Mg6As2BiSb (Aem2)

Mg6As2BiSb was derived from Mg3AsSb (Pmm2; itself a randomly generated crystal) by replacing 50% of the Sb by Bi in an ordered pattern, then rearranging the As and Bi atoms into a pattern of space group Aem2.

Structure relaxed by PBE in a DFT program. Relaxed separately: the machine-learned potential SevenNet-l3i5.

Computing times, on virtual CPUs of a shared Intel Xeon (Granite Rapids) server
Method | k-points | One run
PBE | 5×5×4 | 5.2 min on 2 CPUs
SevenNet-l3i5 | n/a | under 1 s on 1 CPU
One run is the wall time to compute the 20-atom cell from scratch, at fixed geometry with those k-points, plus any analysis of its bands, orbitals and charges, which differs between methods.

The density of states is a broadened average over interpolated bands, and can be 20% or more from the value at the Fermi level itself.

The crystal is orthorhombic (Aem2). Its primitive cell in POSCAR format:
Mg6As2BiSb
1.0
0 -4.5365 -6.5755
0 -4.5365 6.5755
-9.1573 0 0
Mg As Bi Sb
12 4 2 2
Direct
0.6811 0.8104 0.746
0.1811 0.3104 0.254
0.6896 0.8189 0.254
0.1896 0.3189 0.746
0.4585 0.0896 0.7191
0.9585 0.5896 0.2809
0.4104 0.0415 0.2809
0.9104 0.5415 0.7191
0.4302 0.5698 0.5019
0.946 0.054 0.0047
0.9302 0.0698 0.4981
0.446 0.554 0.9953
0.0697 0.4303 0.5
0.5697 0.9303 0.5
0.0518 0.9482 0.2595
0.5518 0.4482 0.7405
0.5508 0.9492 0
0.0508 0.4492 0
0.068 0.932 0.7437
0.568 0.432 0.2563

Property | Method and value
Formation energy (eV/atom) | PBE gives −0.425, SevenNet-l3i5 gives −0.409
Volume per atom (Å³) | PBE gives 27.32, SevenNet-l3i5 gives 27.44
Bulk modulus (GPa) | SevenNet-l3i5 gives 38
Density of states within 0.4 eV of E_F (states/eV per atom) | PBE gives 0.04

It has no band gap in PBE, and the states at the Fermi level are mainly Bi p and Mg s.

At 0 K, SevenNet-l3i5 finds no imaginary vibration in a supercell of 80 atoms.